Relaxed structures from a DFT study of interstitial O in amorphous In-Ga-Zn oxide (In:Ga:Zn = 5:1:6)

They can include metastable forms and reference structures, such as a clean host or a free molecule. Learned potentials proposed many of the starting structures, and made any amorphous part.

A periodic cell (Ga6In30O91Zn36, charge -2), relaxed in r2SCAN:
163
Lattice="12.7547 0 0 0 12.7547 0 0 0 12.7547" pbc="T T T"
Zn 2.617 8.561 0.009
In 7.635 11.349 0.007
In 1.254 11.698 0.018
O 9.967 4.086 0.058
Zn 12.399 8.423 0.135
O 7.402 0.607 0.213
In 8.783 2.285 0.222
O 2.035 1.144 0.253
Zn 10.251 6.077 0.405
O 0.988 4.33 0.547
Zn 9.728 9.386 0.597
In 11.801 3.488 0.794
O 6.888 3.063 0.85
O 3.091 11.361 1.023
O 7.307 7.032 1.404
In 6.627 4.985 1.545
O 6.315 9.999 1.491
O 9.153 11.03 1.521
Zn 3.073 4.543 1.562
O 10.032 7.676 1.635
O 12.66 12.052 1.626
O 4.708 1.141 1.728
Zn 0.66 5.798 1.82
O 0.417 7.763 1.816
In 10.642 0.257 1.931
In 5.554 8.141 2.042
O 3.477 8.684 1.952
In 6.764 1.079 2.107
O 12.034 1.991 2.136
In 1.22 1.321 2.172
O 8.951 1.683 2.348
O 11.622 5.148 2.28
O 4.815 4.804 2.574
Ga 3.241 10.503 2.581
O 2.394 2.965 2.747
Zn 7.721 10.424 2.836
O 8.106 4.964 3.03
O 2.245 5.767 2.966
In 8.526 7.004 3.119
In 11.548 7.795 3.152
In 4.409 2.616 3.367
In 1.984 7.84 3.399
O 7.18 12.201 3.476
O 1.773 9.979 3.642
In 12.751 11.288 3.618
O 1.522 0.03 3.742
O 6.442 2.436 3.707
O 11.3 9.738 3.737
In 8.414 3.095 3.875
O 6.06 7.132 3.854
O 4.404 10.768 3.936
O 10.704 12.505 3.904
Ga 11.312 4.827 4.099
O 8.192 8.91 4.143
Zn 1.769 4.127 4.214
O 10.291 6.498 4.31
Zn 8.731 0.048 4.503
In 4.513 5.842 4.55
Zn 5.491 12.272 4.499
O 4.183 1.029 4.747
O 10.252 3.524 4.711
O 0.289 7.552 4.688
O 3.627 4.03 4.984
O 0.164 4.692 4.995
O 3.392 7.659 4.988
Zn 9.752 9.893 4.979
Ga 2.49 0.487 5.206
O 8.392 1.685 5.566
In 3.402 9.839 5.558
In 6.636 8.013 5.676
Zn 12.634 9.223 5.669
O 12.62 11.241 5.788
Zn 11.018 12.288 5.84
O 9.184 11.49 5.94
O 1.759 1.944 6.047
Zn 0.458 6.227 6.19
Zn 10.049 7.082 6.195
O 5.465 9.582 6.203
Zn 10.05 2.417 6.346
O 10.782 8.885 6.341
O 6.198 12.533 6.309
O 2.9 11.823 6.395
Zn 3.372 2.907 6.55
O 1.619 9.33 6.631
O 5.195 6.457 6.661
O 8.151 6.939 6.688
In 6.645 1.81 6.839
O 6.483 3.859 6.801
O 11.226 1.061 6.931
Zn 8.056 4.923 7.135
O 11.473 6.195 7.102
Zn 3.501 7.406 7.06
Zn 7.758 11.738 7.233
Zn 0.29 1.871 7.289
Zn 1.144 11.295 7.319
Zn 4.492 12.493 7.294
O 9.559 3.842 7.553
O 1.782 6.631 7.629
O 4.551 1.626 7.72
Ga 11.129 4.664 7.977
O 3.472 4.018 8.106
Zn 5.71 9.803 8.122
O 12.562 3.529 8.162
Zn 10.909 9.012 8.203
O 0.582 0.174 8.34
In 5.435 5.03 8.328
Zn 1.146 8.4 8.326
O 3.903 8.903 8.369
O 7.566 10.199 8.352
O 7.424 0.699 8.536
Zn 11.358 12.646 8.574
Zn 7.902 7.366 8.745
O 4.851 11.48 8.929
Zn 2.291 5.282 8.953
O 7.543 5.446 9.023
O 1.262 10.313 9.125
O 10.787 10.828 9.141
Ga 4.017 2.503 9.288
O 9.551 8.173 9.344
O 12.299 8.254 9.432
O 4.078 6.131 9.748
O 10.629 1.196 9.813
O 5.404 3.566 9.827
O 10.844 5.042 9.824
In 3.189 10.512 9.82
Zn 8.749 1.112 9.893
Zn 4.68 7.953 9.893
Zn 1.54 0.337 9.972
O 2.41 2.07 10.032
O 6.584 8.047 10.007
In 8.848 10.073 10.033
Zn 12.418 3.719 10.075
In 6.201 12.549 10.142
Zn 10.899 7.083 10.425
In 8.862 4.641 10.503
O 1.345 4.681 10.5
In 12.381 10.172 10.507
O 8.195 11.985 10.712
O 8.124 2.739 10.953
O 5.014 1.297 11.053
O 2.721 12.068 11.133
O 3.725 9.115 11.204
O 12.693 12.29 11.178
Ga 11.534 0.955 11.367
O 12.499 2.541 11.619
O 9.077 6.426 11.584
In 5.952 3.092 11.737
In 4.279 5.887 11.833
In 1.969 2.985 11.861
Zn 0.894 5.919 11.866
In 7.27 7.405 11.947
O 5.595 11.477 11.928
O 8.181 9.404 11.995
O 11.04 9.458 11.955
O 6.301 5.282 12.127
O 11.912 6.647 12.13
O 1.049 9.647 12.226
Zn 5.153 9.711 12.413
O 3.801 3.901 12.54
O 2.503 6.649 12.615
In 4.098 0.21 12.694
O 10.354 0.895 12.732
O 5.261 7.735 12.698

A periodic cell (Ga6In30O91Zn36, charge -2), relaxed in HSE06:
163
Lattice="12.7547 0 0 0 12.7547 0 0 0 12.7547" pbc="T T T"
O 10.411 0.949 0.038
Zn 2.621 8.56 0
In 1.265 11.699 0.023
O 10.01 4.083 0.099
Zn 12.401 8.419 0.129
O 7.481 0.617 0.228
O 2.055 1.159 0.249
In 8.811 2.313 0.227
Zn 10.253 6.075 0.366
O 1.014 4.351 0.541
Zn 9.692 9.343 0.566
O 6.913 3.068 0.833
In 11.845 3.519 0.801
O 3.081 11.396 1.054
O 7.298 7.011 1.401
In 6.627 4.969 1.549
O 6.201 9.949 1.508
O 9.046 10.91 1.51
Zn 3.08 4.526 1.561
O 10.039 7.646 1.627
O 12.693 12.11 1.641
O 4.736 1.151 1.715
Zn 0.689 5.809 1.832
O 0.412 7.765 1.82
In 10.751 0.447 2.004
In 5.518 8.073 2.021
O 3.457 8.674 1.952
In 6.785 1.088 2.085
In 1.289 1.307 2.172
O 12.137 2.074 2.179
O 11.665 5.147 2.3
O 8.984 1.73 2.359
O 4.818 4.793 2.562
Ga 3.255 10.487 2.579
O 2.424 2.961 2.747
Zn 7.636 10.393 2.809
O 2.273 5.783 2.981
O 8.075 4.976 3.056
In 8.538 6.998 3.092
In 11.547 7.792 3.144
In 4.432 2.619 3.364
In 1.969 7.852 3.407
O 7.156 12.203 3.449
O 1.765 9.983 3.622
In 0.004 11.289 3.607
O 6.458 2.442 3.666
O 11.316 9.73 3.737
O 1.509 0.046 3.765
O 5.993 7.121 3.845
In 8.412 3.11 3.88
O 10.693 12.5 3.886
O 4.375 10.781 3.96
Ga 11.329 4.824 4.104
O 8.164 8.87 4.134
Zn 1.777 4.117 4.21
O 10.295 6.497 4.292
Zn 8.704 0.041 4.484
In 4.46 5.849 4.531
Zn 5.482 12.29 4.492
O 4.178 1.044 4.739
O 10.252 3.529 4.703
O 0.281 7.555 4.681
O 3.636 4.028 4.977
O 0.178 4.693 4.998
O 3.364 7.669 4.997
Zn 9.736 9.871 4.956
Ga 2.496 0.49 5.213
O 8.377 1.686 5.556
In 3.39 9.842 5.561
In 6.608 7.975 5.651
Zn 12.62 9.234 5.651
O 12.615 11.25 5.771
Zn 11.008 12.287 5.822
O 9.173 11.481 5.907
O 1.77 1.937 6.066
Zn 0.45 6.234 6.194
Zn 10.043 7.083 6.177
O 5.438 9.524 6.218
Zn 10.04 2.411 6.336
O 10.77 8.886 6.339
O 6.196 12.534 6.311
O 2.907 11.828 6.399
Zn 3.388 2.904 6.543
O 1.609 9.351 6.628
O 5.179 6.432 6.652
O 8.134 6.935 6.668
O 6.478 3.83 6.822
O 11.208 1.046 6.936
In 6.658 1.795 6.868
Zn 8.039 4.919 7.12
O 11.457 6.181 7.089
Zn 3.511 7.411 7.068
Zn 7.756 11.719 7.217
Zn 0.281 1.859 7.285
Zn 1.141 11.3 7.316
Zn 4.496 12.492 7.308
O 9.548 3.843 7.538
O 1.781 6.642 7.635
O 4.559 1.624 7.726
Ga 11.115 4.657 7.968
O 3.477 4.014 8.106
Zn 5.694 9.793 8.128
O 12.528 3.51 8.162
Zn 10.896 9.032 8.203
In 5.43 5.02 8.325
Zn 1.164 8.42 8.332
O 0.578 0.171 8.351
O 3.881 8.898 8.405
O 7.553 10.2 8.357
O 7.42 0.695 8.552
Zn 11.36 12.659 8.599
Zn 7.894 7.366 8.729
O 4.847 11.476 8.947
Zn 2.305 5.291 8.952
O 7.53 5.444 9.004
O 1.271 10.327 9.148
O 10.777 10.83 9.159
Ga 4.019 2.513 9.278
O 9.542 8.175 9.337
O 12.298 8.278 9.419
O 5.403 3.564 9.829
O 10.826 5.041 9.81
O 4.086 6.123 9.755
In 3.19 10.514 9.845
Zn 8.744 1.112 9.913
O 10.626 1.178 9.859
Zn 4.665 7.953 9.927
Zn 1.543 0.337 9.985
O 2.436 2.06 10.046
O 6.571 8.021 9.993
In 8.829 10.063 10.024
Zn 12.411 3.723 10.071
In 6.196 12.542 10.15
Zn 10.909 7.088 10.399
O 1.342 4.671 10.485
In 8.845 4.652 10.459
In 12.373 10.175 10.512
O 8.189 11.976 10.704
O 8.151 2.763 10.96
O 5.05 1.294 11.079
O 2.73 12.07 11.148
O 3.763 9.158 11.239
O 12.698 12.291 11.199
Ga 11.554 0.963 11.398
O 12.517 2.551 11.626
O 9.045 6.401 11.572
In 5.97 3.094 11.729
Zn 0.902 5.915 11.849
In 4.278 5.864 11.83
In 1.978 2.99 11.852
In 7.247 7.385 11.931
O 8.14 9.39 11.958
O 11.042 9.456 11.959
O 5.627 11.503 11.956
O 6.289 5.261 12.133
O 11.918 6.65 12.104
O 1.047 9.66 12.23
O 3.795 3.899 12.528
Zn 5.179 9.728 12.465
O 2.508 6.656 12.579
In 4.106 0.215 12.699
O 5.251 7.692 12.684
In 7.663 11.363 12.74
